Relaxed structures: monolayer BiOCl on NiTe2

The learned potential PET-MAD placed the sheet on the contact. DFT then relaxed the sheet and the contact's outer planes.

The sheet on a slab of the contact (Bi14Cl14Ni16O14Te32), relaxed in r2SCAN+rVV10:
90
Lattice="3.8515 0 0 0 26.9603 0 0 0 30.6357" pbc="T T F"
Te 1.926 1.123 7.071
Te 0 4.493 7.071
Te 1.926 7.863 7.071
Te 0 11.233 7.071
Te 1.926 14.604 7.071
Te 0 17.974 7.071
Te 1.926 21.344 7.071
Te 0 24.714 7.071
Ni 0 2.247 8.384
Ni 1.926 5.617 8.384
Ni 0 8.987 8.384
Ni 1.926 12.357 8.384
Ni 0 15.727 8.384
Ni 1.926 19.097 8.384
Ni 0 22.467 8.384
Ni 1.926 25.837 8.384
Te 0 0 9.66
Te 1.926 3.37 9.66
Te 0 6.74 9.66
Te 1.926 10.11 9.66
Te 0 13.48 9.66
Te 1.926 16.85 9.66
Te 0 20.22 9.66
Te 1.926 23.59 9.66
Te 0.02 18.01 12.298
Te 1.925 21.389 12.267
Te 0.022 24.773 12.293
Te 1.927 1.188 12.353
Te 0.02 4.555 12.427
Te 0.02 11.271 12.432
Te 1.925 14.635 12.361
Te 1.928 7.913 12.458
Ni 3.846 22.518 13.537
Ni 3.847 15.794 13.61
Ni 1.949 19.159 13.551
Ni 1.952 25.883 13.582
Ni 3.848 2.29 13.654
Ni 1.949 5.668 13.723
Ni 3.849 9.048 13.736
Ni 1.948 12.427 13.689
Te 0.038 0.015 14.916
Te 1.908 16.956 14.896
Te 0.035 20.291 14.855
Te 1.908 23.625 14.853
Te 1.91 3.392 14.986
Te 0.035 6.798 15.045
Te 1.912 10.212 15.033
Te 0.034 13.599 14.977
Cl 2.787 0.91 18.319
Cl 2.822 4.76 18.315
Cl 2.815 8.587 18.315
Cl 2.792 12.426 18.323
Cl 2.839 16.271 18.341
Cl 2.78 20.137 18.34
Cl 2.839 24.009 18.34
Bi 0.888 2.821 19.692
Bi 0.881 6.668 19.687
Bi 0.889 10.513 19.692
Bi 0.883 14.36 19.704
Bi 0.886 18.214 19.715
Bi 0.885 22.07 19.715
Bi 0.883 25.929 19.702
O 0.882 0.897 20.962
O 2.809 2.82 20.958
O 0.886 4.744 20.959
O 2.812 6.667 20.958
O 0.886 8.59 20.96
O 2.809 10.513 20.961
O 0.883 12.434 20.967
O 2.812 14.36 20.971
O 0.888 16.286 20.974
O 2.81 18.215 20.977
O 0.882 20.143 20.976
O 2.81 22.072 20.975
O 0.888 24.002 20.97
O 2.811 25.93 20.966
Bi 2.811 0.901 22.228
Bi 2.811 4.748 22.224
Bi 2.811 8.588 22.224
Bi 2.811 12.43 22.232
Bi 2.811 16.281 22.239
Bi 2.811 20.142 22.244
Bi 2.811 24.006 22.236
Cl 0.884 2.816 23.614
Cl 0.887 6.664 23.616
Cl 0.884 10.512 23.619
Cl 0.886 14.363 23.623
Cl 0.885 18.218 23.625
Cl 0.885 22.074 23.622
Cl 0.885 25.929 23.616

The sheet on a slab of the contact (Bi10Cl10Ni12O10Te24), relaxed in r2SCAN+rVV10:
66
Lattice="3.8515 0 0 0 19.2573 0 0 0 30.9806" pbc="T T F"
Te 1.926 1.07 7.119
Te 0 4.279 7.119
Te 1.926 7.489 7.119
Te 0 10.698 7.119
Te 1.926 13.908 7.119
Te 0 17.118 7.119
Ni 0 2.14 8.481
Ni 1.926 5.349 8.481
Ni 0 8.559 8.481
Ni 1.926 11.768 8.481
Ni 0 14.978 8.481
Ni 1.926 18.188 8.481
Te 0 0 9.797
Te 1.926 3.21 9.797
Te 0 6.419 9.797
Te 1.926 9.629 9.797
Te 0 12.838 9.797
Te 1.926 16.048 9.797
Te 1.965 0.987 12.529
Te 1.969 13.767 12.508
Te 0.026 17.006 12.471
Te 0.03 4.197 12.636
Te 0.03 10.559 12.616
Te 1.969 7.378 12.677
Ni 0.047 14.84 13.79
Ni 1.946 18.045 13.787
Ni 0.043 1.991 13.874
Ni 1.95 11.64 13.893
Ni 1.95 5.209 13.979
Ni 0.047 8.427 13.986
Te 1.985 15.884 15.138
Te 0.012 12.728 15.219
Te 0.009 19.04 15.172
Te 1.979 2.987 15.262
Te 0.015 6.249 15.347
Te 1.982 9.518 15.314
Cl 1.138 0.426 18.654
Cl 1.108 4.281 18.657
Cl 1.105 8.104 18.66
Cl 1.142 11.949 18.66
Cl 1.086 15.813 18.668
Bi 3.039 2.341 20.036
Bi 3.045 6.19 20.035
Bi 3.038 10.038 20.037
Bi 3.042 13.888 20.04
Bi 3.042 17.746 20.038
O 3.044 0.415 21.299
O 1.117 2.34 21.3
O 3.041 4.264 21.303
O 1.114 6.189 21.305
O 3.04 8.114 21.305
O 1.117 10.039 21.304
O 3.044 11.964 21.303
O 1.115 13.89 21.302
O 3.038 15.818 21.3
O 1.115 17.746 21.299
Bi 1.116 0.416 22.567
Bi 1.116 4.267 22.568
Bi 1.115 8.113 22.569
Bi 1.116 11.962 22.57
Bi 1.115 15.818 22.567
Cl 3.043 2.334 23.955
Cl 3.04 6.187 23.959
Cl 3.043 10.044 23.958
Cl 3.041 13.895 23.953
Cl 3.041 17.745 23.951
